Relaxed surfaces of Ru2B (P-6m2)

Miller indices refer to the conventional cell with roughly a = 2.8 Å, c = 9.9 Å. A slab's termination, or an adsorbate's site, needn't be the most stable one. Unless it was free, the lattice is the bulk crystal's, which may come from another functional.

A (0001) slab (2 B and 4 Ru atoms), relaxed in r2SCAN with the first 3 atoms held:
6
Lattice="2.8035 0 0 -1.4017 2.4279 0 0 0 22.2308" pbc="T T F"
Ru 0 1.619 5.998
B 0 0 7.298
Ru 0 1.619 8.807
B 0 0 10.258
Ru 0 1.619 11.654
Ru 0 0 13.693

A (0001) slab with N added as an adsorbate (14 B, 1 N and 28 Ru atoms), relaxed in r2SCAN with the first 21 atoms held:
43
Lattice="-1.4017 7.2836 0 -7.0086 2.4279 0 0 0 22.2308" pbc="T T F"
Ru -2.803 1.619 5.998
Ru -7.009 4.046 5.998
Ru -4.205 4.046 5.998
Ru -1.402 4.046 5.998
Ru -5.607 6.474 5.998
Ru -2.803 6.474 5.998
Ru -7.009 8.902 5.998
B 0 0 7.298
B -4.205 2.428 7.298
B -1.402 2.428 7.298
B -5.607 4.856 7.298
B -2.803 4.856 7.298
B -7.009 7.284 7.298
B -4.205 7.284 7.298
Ru -2.803 1.619 8.807
Ru -7.009 4.046 8.807
Ru -4.205 4.046 8.807
Ru -1.402 4.046 8.807
Ru -5.607 6.474 8.807
Ru -2.803 6.474 8.807
Ru -7.009 8.902 8.807
B -6.993 2.422 10.239
B -4.194 2.434 10.238
B -1.402 2.415 10.238
B -2.806 4.872 10.239
B -7.021 7.273 10.239
B -4.216 7.29 10.238
B -5.607 4.856 10.275
Ru -2.803 1.619 11.603
Ru -7.02 4.032 11.66
Ru -4.187 4.043 11.66
Ru -1.422 4.027 11.656
Ru -5.614 6.492 11.66
Ru -2.81 6.501 11.656
Ru -6.982 8.894 11.656
Ru -4.274 2.481 13.745
Ru -1.321 2.46 13.745
Ru -5.607 4.856 13.705
Ru -2.792 4.969 13.684
Ru -7.113 7.237 13.684
Ru -4.217 7.197 13.745
Ru -8.318 9.644 13.684
N -2.803 1.619 14.612

A (0001) slab with N added as an adsorbate (14 B, 1 N and 28 Ru atoms), relaxed in r2SCAN with the first 21 atoms held:
43
Lattice="-1.4017 7.2836 0 -7.0086 2.4279 0 0 0 22.2308" pbc="T T F"
Ru -2.803 1.619 5.998
Ru -7.009 4.046 5.998
Ru -4.205 4.046 5.998
Ru -1.402 4.046 5.998
Ru -5.607 6.474 5.998
Ru -2.803 6.474 5.998
Ru -7.009 8.902 5.998
B 0 0 7.298
B -4.205 2.428 7.298
B -1.402 2.428 7.298
B -5.607 4.856 7.298
B -2.803 4.856 7.298
B -7.009 7.284 7.298
B -4.205 7.284 7.298
Ru -2.803 1.619 8.807
Ru -7.009 4.046 8.807
Ru -4.205 4.046 8.807
Ru -1.402 4.046 8.807
Ru -5.607 6.474 8.807
Ru -2.803 6.474 8.807
Ru -7.009 8.902 8.807
B -7.009 7.284 10.224
B -4.189 2.412 10.252
B -1.394 2.42 10.269
B -5.629 4.85 10.252
B -2.798 4.878 10.252
B -4.202 7.294 10.269
B -1.412 7.281 10.269
Ru -4.205 4.046 11.649
Ru -1.392 4.06 11.648
Ru -5.623 6.476 11.648
Ru -7.002 8.887 11.648
Ru -2.801 1.632 11.663
Ru -6.998 4.038 11.663
Ru -2.816 6.47 11.663
Ru -4.307 2.505 13.697
Ru -2.819 4.73 13.697
Ru -5.49 4.905 13.697
Ru -7.009 7.284 13.666
Ru -1.373 2.599 13.805
Ru -4.368 7.223 13.805
Ru -8.277 9.601 13.805
N -1.402 0.809 14.428

A (0001) slab with O added as an adsorbate (14 B, 1 O and 28 Ru atoms), relaxed in r2SCAN with the first 21 atoms held:
43
Lattice="-1.4017 7.2836 0 -7.0086 2.4279 0 0 0 22.2308" pbc="T T F"
Ru -2.803 1.619 5.998
Ru -7.009 4.046 5.998
Ru -4.205 4.046 5.998
Ru -1.402 4.046 5.998
Ru -5.607 6.474 5.998
Ru -2.803 6.474 5.998
Ru -7.009 8.902 5.998
B 0 0 7.298
B -4.205 2.428 7.298
B -1.402 2.428 7.298
B -5.607 4.856 7.298
B -2.803 4.856 7.298
B -7.009 7.284 7.298
B -4.205 7.284 7.298
Ru -2.803 1.619 8.807
Ru -7.009 4.046 8.807
Ru -4.205 4.046 8.807
Ru -1.402 4.046 8.807
Ru -5.607 6.474 8.807
Ru -2.803 6.474 8.807
Ru -7.009 8.902 8.807
B -6.998 2.426 10.237
B -4.191 2.433 10.24
B -1.404 2.413 10.24
B -2.808 4.866 10.237
B -7.015 7.275 10.237
B -4.217 7.293 10.24
B -5.607 4.856 10.272
Ru -2.803 1.619 11.603
Ru -7.021 4.04 11.659
Ru -4.194 4.039 11.659
Ru -1.415 4.028 11.654
Ru -5.606 6.488 11.659
Ru -2.813 6.495 11.654
Ru -6.986 8.9 11.654
Ru -4.297 2.493 13.746
Ru -1.3 2.476 13.746
Ru -5.607 4.856 13.701
Ru -2.792 4.974 13.676
Ru -7.117 7.234 13.676
Ru -4.216 7.171 13.747
Ru -8.313 9.642 13.676
O -2.803 1.618 14.719

A (0001) slab with O added as an adsorbate (14 B, 1 O and 28 Ru atoms), relaxed in r2SCAN with the first 21 atoms held:
43
Lattice="-1.4017 7.2836 0 -7.0086 2.4279 0 0 0 22.2308" pbc="T T F"
Ru -2.803 1.619 5.998
Ru -7.009 4.046 5.998
Ru -4.205 4.046 5.998
Ru -1.402 4.046 5.998
Ru -5.607 6.474 5.998
Ru -2.803 6.474 5.998
Ru -7.009 8.902 5.998
B 0 0 7.298
B -4.205 2.428 7.298
B -1.402 2.428 7.298
B -5.607 4.856 7.298
B -2.803 4.856 7.298
B -7.009 7.284 7.298
B -4.205 7.284 7.298
Ru -2.803 1.619 8.807
Ru -7.009 4.046 8.807
Ru -4.205 4.046 8.807
Ru -1.402 4.046 8.807
Ru -5.607 6.474 8.807
Ru -2.803 6.474 8.807
Ru -7.009 8.902 8.807
B -4.189 2.414 10.25
B -5.627 4.848 10.25
B -2.8 4.877 10.25
B -7.009 7.284 10.219
B -1.395 2.414 10.267
B -4.196 7.296 10.267
B -1.417 7.285 10.267
Ru -4.205 4.046 11.645
Ru -1.393 4.058 11.649
Ru -5.621 6.476 11.649
Ru -7.003 8.889 11.649
Ru -2.802 1.632 11.663
Ru -6.997 4.039 11.663
Ru -2.816 6.468 11.663
Ru -4.312 2.51 13.69
Ru -2.821 4.722 13.69
Ru -5.483 4.907 13.69
Ru -7.009 7.284 13.65
Ru -1.375 2.629 13.799
Ru -4.393 7.207 13.799
Ru -8.25 9.587 13.799
O -1.402 0.809 14.551
